Relaxed point defects in W3SeF16 (P-1)

Each is one defect in a periodic cell, named by the atoms that it adds and removes. Nearby atoms may have rearranged, and its site needn't be the most stable one. Unless it was free, the lattice is the bulk crystal's, which may come from another functional.

One W vacancy (F128Se8W23), relaxed in r2SCAN+rVV10:
159
Lattice="-1.5973 -9.7076 0.069 5.8233 -24.1849 0.0884 -1.9409 0.4118 25.0608" pbc="T T T"
F 1.305 -13.862 0.511
F 2.105 -9.014 0.486
F 3.814 -28.383 0.588
F 4.618 -23.531 0.553
F 0.229 -3.031 1.107
F 1.945 -22.403 1.202
F 2.745 -17.551 1.174
F -0.566 -7.885 1.152
F 1.277 -11.578 1.747
F 3.791 -26.094 1.816
F 4.591 -21.242 1.784
F 0.48 -16.434 1.791
W 4.557 -27.732 2.138
W 5.355 -22.882 2.106
W 1.247 -18.074 2.108
W 2.044 -13.218 2.066
F 2.015 -19.713 2.426
F 2.809 -14.857 2.382
F -1.299 -10.043 2.41
F -0.501 -5.189 2.365
F 3.854 -23.396 3.037
F 0.543 -13.737 2.997
F 1.345 -8.887 2.972
F 3.061 -28.252 3.076
F -1.325 -7.752 3.637
F -0.513 -2.903 3.595
F 1.184 -22.276 3.687
F 1.986 -17.427 3.661
F 1.181 -6.368 4.535
F 2.93 -25.74 4.605
F 3.699 -20.884 4.6
F 0.386 -11.24 4.579
F 1.037 -19.788 5.241
F 1.832 -14.92 5.178
F 4.357 -29.437 5.276
F 5.155 -24.576 5.266
F 2.887 -23.463 5.839
F -0.397 -13.791 5.849
F 0.393 -8.951 5.795
F 3.703 -18.611 5.852
W 0.351 -15.442 6.141
W 1.135 -10.595 6.119
W 2.859 -29.966 6.211
W 3.642 -25.106 6.184
F 1.121 -17.08 6.437
F 1.934 -12.22 6.419
F 3.63 -31.599 6.508
F 4.421 -26.749 6.464
F 0.483 -6.228 7.048
F 2.128 -25.643 7.068
F 2.999 -20.758 7.128
F -0.311 -11.115 7.101
F 4.353 -24.474 7.742
F 0.362 -19.624 7.717
F 1.178 -14.787 7.674
F 3.673 -29.313 7.76
F -0.608 -8.646 8.402
F 0.225 -3.777 8.541
F 1.945 -23.049 8.643
F 2.711 -18.202 8.625
F 0.423 -17.244 9.245
F 1.259 -12.417 9.238
F 3.805 -26.884 9.255
F 3.282 -32.026 9.669
F 1.435 -25.217 9.835
F 2.094 -20.377 9.795
F -0.411 -5.884 9.82
W -1.043 -4.116 9.842
W 1.448 -18.648 9.897
W 2.314 -13.803 9.88
F -1.481 -10.157 10.059
Se -1.068 -8.502 10.137
F 1.41 -9.713 10.326
F 3.17 -29.063 10.439
F 0.734 -14.634 10.385
Se -0.204 -3.313 11.737
Se 2.235 -17.896 11.834
F -1.836 -8.517 11.777
Se 1.534 -22.735 11.867
Se 3.357 -25.297 13.342
Se 0.738 -10.647 13.299
Se 2.618 -30.183 13.402
Se -0.081 -15.677 13.372
F 0.783 -23.828 14.798
F 1.596 -18.912 14.819
F -1.724 -9.187 14.791
F -0.899 -4.351 14.793
W 3.331 -29.365 15.342
W 4.117 -24.499 15.279
W -0.013 -19.686 15.315
W 0.773 -14.867 15.265
F 0.142 -13.129 15.338
F 2.619 -27.657 15.422
F 3.392 -22.799 15.384
F -0.639 -17.958 15.519
F 0.978 -21.125 15.926
F -2.275 -11.401 15.948
F 1.773 -16.265 15.956
F -1.469 -6.549 15.973
F 0.34 -10.432 16.543
F 2.054 -29.809 16.612
F 2.865 -24.953 16.571
F -0.459 -15.235 16.598
F 1.91 -13.867 17.449
F 1.119 -18.767 17.526
F -2.215 -9.031 17.49
F -1.433 -4.179 17.467
F 2.586 -22.412 18.112
F -0.738 -12.735 18.091
F 0.071 -7.88 18.084
F 1.784 -27.278 18.158
F 1.127 -16.453 18.744
F -2.183 -6.748 18.747
F -1.383 -1.889 18.703
F 0.332 -21.29 18.774
W -1.405 -8.384 19.033
W -0.604 -3.523 18.996
W 1.114 -22.924 19.065
W 1.918 -18.078 19.056
F -0.662 -10.038 19.327
F 1.859 -24.575 19.363
F 2.674 -19.72 19.375
F -1.459 -14.884 19.363
F 1.212 -13.745 19.933
F 0.422 -18.599 20.002
F -2.901 -8.913 19.975
F -2.093 -4.044 19.954
F 1.857 -22.298 20.617
F 2.663 -17.431 20.598
F -1.44 -12.6 20.607
F -0.658 -7.763 20.586
F 0.267 -16.088 21.538
F 1.073 -11.234 21.504
F 2.779 -30.6 21.614
F 3.577 -25.739 21.571
F -0.803 -5.249 22.137
F 0.91 -24.627 22.218
F 1.715 -19.776 22.195
F -1.602 -10.1 22.17
F 2.757 -28.312 22.844
F 3.555 -23.455 22.808
F -0.551 -18.653 22.806
F 0.244 -13.798 22.766
W -1.504 -0.91 23.036
W 0.213 -20.293 23.127
W 1.01 -15.437 23.088
W -2.301 -5.767 23.076
F 0.979 -21.934 23.445
F 1.777 -17.076 23.407
F -2.336 -12.26 23.418
F -1.534 -7.407 23.393
F -0.486 -15.956 24.025
F 0.311 -11.106 23.989
F 2.025 -30.472 24.099
F 2.82 -25.617 24.056
F 1.753 -14.786 24.637
F -1.557 -5.119 24.625
F 0.952 -19.646 24.679
F -2.359 -9.974 24.658
